Relaxed structures: P63mc PbI2(0001) [4H polytype] on Pnma YCuS2(001)

6 cells of PbI2(0001) on 2 of YCuS2(001), with [1-100] along [010]; the film is strained by −0.7% and −2.3% in the plane and +1.6% along its normal. The learned potential PET-MAD placed the film on the substrate, for up to three pairs of terminations. DFT then relaxed up to 6 Å on each side of the interface, with the rest of the substrate held and the rest of the film rigid, and the same atoms of each slab alone.

The interface (24 Cu, 48 I, 24 Pb, 48 S and 24 Y atoms), relaxed in r2SCAN+rVV10:
168
Lattice="7.8602 0 0 0 13.3977 0 0 0 61.44" pbc="T T F"
Cu 2.939 6.168 6.883
Cu 6.869 6.168 6.883
S 2.943 3.986 7.18
S 6.873 3.986 7.18
S 0.977 7.311 7.272
S 4.907 7.311 7.272
Y 0.978 4.747 8.693
Y 4.908 4.747 8.693
Y 2.943 8.264 8.955
Y 6.873 8.264 8.955
Cu 0.983 0.521 10.022
Cu 4.913 0.521 10.022
S 0.977 9.412 10.316
S 4.907 9.412 10.316
S 2.945 6.092 10.413
S 6.875 6.092 10.413
S 2.948 12.848 10.396
S 6.878 12.848 10.396
S 0.981 2.71 10.464
S 4.911 2.71 10.464
Cu 0.977 7.266 11.207
Cu 4.907 7.266 11.207
Y 0.982 11.582 11.94
Y 4.912 11.582 11.94
Y 2.946 1.8 12.028
Y 6.876 1.8 12.028
Cu 2.948 6.092 12.752
Cu 6.878 6.092 12.752
S 0.983 0.514 13.525
S 4.913 0.514 13.525
S 2.948 10.664 13.472
S 6.878 10.664 13.472
S 2.948 3.965 13.604
S 6.878 3.965 13.604
S 0.983 7.213 13.551
S 4.913 7.213 13.551
Cu 2.948 12.78 14.329
Cu 6.878 12.78 14.329
Y 0.983 4.905 15.123
Y 4.913 4.905 15.123
Y 2.948 8.492 15.067
Y 6.878 8.492 15.067
Cu 0.983 0.618 15.861
Cu 4.913 0.618 15.861
S 2.948 6.185 16.64
S 6.878 6.185 16.64
S 0.983 9.433 16.587
S 4.913 9.433 16.587
S 0.983 2.734 16.718
S 4.913 2.734 16.718
S 2.948 12.884 16.665
S 6.878 12.884 16.665
Cu 0.983 7.317 17.444
Cu 4.913 7.317 17.444
Y 2.948 1.793 18.238
Y 6.878 1.793 18.238
Y 0.983 11.604 18.182
Y 4.913 11.604 18.182
Cu 2.948 6.081 18.976
Cu 6.878 6.081 18.976
S 2.948 10.664 19.701
S 6.878 10.664 19.701
S 0.983 0.514 19.754
S 4.913 0.514 19.754
S 2.948 3.965 19.833
S 6.878 3.965 19.833
S 0.983 7.213 19.78
S 4.913 7.213 19.78
Cu 2.948 12.793 20.538
Cu 6.877 12.792 20.54
Y 2.948 8.5 21.291
Y 6.878 8.495 21.283
Y 0.982 4.892 21.361
Y 4.913 4.893 21.361
Cu 0.982 0.596 22.089
Cu 4.918 0.598 22.088
S 0.977 9.416 22.824
S 4.919 9.417 22.824
S 2.948 6.16 22.93
S 6.878 6.158 22.929
S 2.951 12.807 22.864
S 6.879 12.806 22.868
S 0.979 2.719 23.024
S 4.921 2.72 23.024
Cu 0.982 7.219 23.276
Cu 4.913 7.22 23.276
Y 6.88 1.547 24.379
Y 2.95 1.55 24.37
Y 0.984 11.485 24.564
Y 4.918 11.484 24.567
S 1.013 0.555 26.022
S 4.887 0.557 26.025
S 2.95 10.579 25.986
S 6.882 10.713 26.08
Cu 2.951 12.766 26.548
Cu 6.88 12.89 26.59
I 2.881 2.856 29.108
I 6.805 5.111 29.11
I 2.931 7.409 29.157
I 6.889 0.496 29.254
I 6.824 9.543 29.343
I 2.964 11.956 29.294
Pb 5.493 2.88 31.046
Pb 1.582 5.13 30.991
Pb 5.504 7.322 31.129
Pb 1.591 9.575 31.126
Pb 1.622 0.699 31.196
Pb 5.542 11.771 31.263
I 0.191 2.987 32.995
I 4.129 5.015 32.984
I 0.304 7.332 32.999
I 4.231 0.704 33.078
I 4.195 9.505 33.093
I 0.331 11.83 33.087
I 6.79 0.651 36.371
I 2.861 2.884 36.371
I 6.79 5.117 36.371
I 2.861 7.35 36.371
I 6.79 9.583 36.371
I 2.861 11.816 36.371
Pb 4.181 0.654 38.29
Pb 0.251 2.887 38.29
Pb 4.181 5.12 38.29
Pb 0.251 7.353 38.29
Pb 4.181 9.586 38.29
Pb 0.251 11.819 38.29
I 1.572 0.652 40.212
I 5.502 2.885 40.212
I 1.572 5.118 40.212
I 5.502 7.351 40.212
I 1.572 9.584 40.212
I 5.502 11.817 40.212
I 6.822 0.651 43.544
I 2.892 2.884 43.544
I 6.822 5.117 43.544
I 2.892 7.35 43.544
I 6.822 9.583 43.544
I 2.892 11.816 43.544
Pb 1.567 0.652 45.464
Pb 5.497 2.885 45.464
Pb 1.567 5.118 45.464
Pb 5.497 7.351 45.464
Pb 1.567 9.584 45.464
Pb 5.497 11.817 45.464
I 4.17 0.653 47.382
I 0.24 2.886 47.382
I 4.17 5.119 47.382
I 0.24 7.352 47.382
I 4.17 9.585 47.382
I 0.24 11.818 47.382
I 6.768 0.652 50.724
I 2.838 2.885 50.724
I 6.768 5.118 50.724
I 2.838 7.351 50.724
I 6.768 9.584 50.724
I 2.838 11.817 50.724
Pb 4.165 0.655 52.638
Pb 0.235 2.888 52.638
Pb 4.165 5.121 52.638
Pb 0.235 7.354 52.638
Pb 4.165 9.587 52.638
Pb 0.235 11.82 52.638
I 1.56 0.651 54.56
I 5.49 2.884 54.56
I 1.56 5.116 54.56
I 5.49 7.349 54.56
I 1.56 9.582 54.56
I 5.49 11.815 54.56

The strained slab of P63mc PbI2(0001) [4H polytype] alone (48 I and 24 Pb atoms), relaxed in r2SCAN+rVV10:
72
Lattice="7.8602 0 0 0 13.3977 0 0 0 38.4" pbc="T T F"
I 6.861 0.651 6.514
I 2.932 2.885 6.514
I 6.86 5.118 6.517
I 2.928 7.35 6.515
I 6.861 9.581 6.514
I 2.933 11.816 6.514
Pb 1.605 0.656 8.437
Pb 5.535 2.887 8.436
Pb 1.605 5.12 8.437
Pb 5.533 7.355 8.437
Pb 1.606 9.586 8.436
Pb 5.537 11.82 8.437
I 4.208 0.651 10.352
I 0.277 2.885 10.352
I 4.207 5.117 10.352
I 0.275 7.349 10.352
I 4.208 9.586 10.354
I 0.278 11.814 10.354
I 6.803 0.658 13.697
I 2.873 2.891 13.697
I 6.803 5.124 13.697
I 2.873 7.357 13.697
I 6.803 9.59 13.697
I 2.873 11.823 13.697
Pb 4.193 0.661 15.616
Pb 0.263 2.894 15.616
Pb 4.193 5.127 15.616
Pb 0.263 7.36 15.616
Pb 4.193 9.593 15.616
Pb 0.263 11.826 15.616
I 1.584 0.66 17.538
I 5.514 2.892 17.538
I 1.584 5.125 17.538
I 5.514 7.358 17.538
I 1.584 9.591 17.538
I 5.514 11.824 17.538
I 6.835 0.658 20.871
I 2.905 2.891 20.871
I 6.835 5.124 20.871
I 2.905 7.357 20.871
I 6.835 9.59 20.871
I 2.905 11.823 20.871
Pb 1.579 0.659 22.791
Pb 5.509 2.892 22.791
Pb 1.579 5.125 22.791
Pb 5.509 7.358 22.791
Pb 1.579 9.591 22.791
Pb 5.509 11.824 22.791
I 4.182 0.66 24.708
I 0.252 2.893 24.708
I 4.182 5.126 24.708
I 0.252 7.359 24.708
I 4.182 9.592 24.708
I 0.252 11.825 24.708
I 6.78 0.659 28.05
I 2.85 2.892 28.05
I 6.78 5.125 28.05
I 2.85 7.358 28.05
I 6.78 9.591 28.05
I 2.85 11.824 28.05
Pb 4.177 0.662 29.965
Pb 0.247 2.895 29.965
Pb 4.177 5.128 29.965
Pb 0.247 7.361 29.965
Pb 4.177 9.594 29.965
Pb 0.247 11.827 29.965
I 1.572 0.658 31.886
I 5.502 2.891 31.886
I 1.572 5.123 31.886
I 5.502 7.356 31.886
I 1.572 9.589 31.886
I 5.502 11.822 31.886
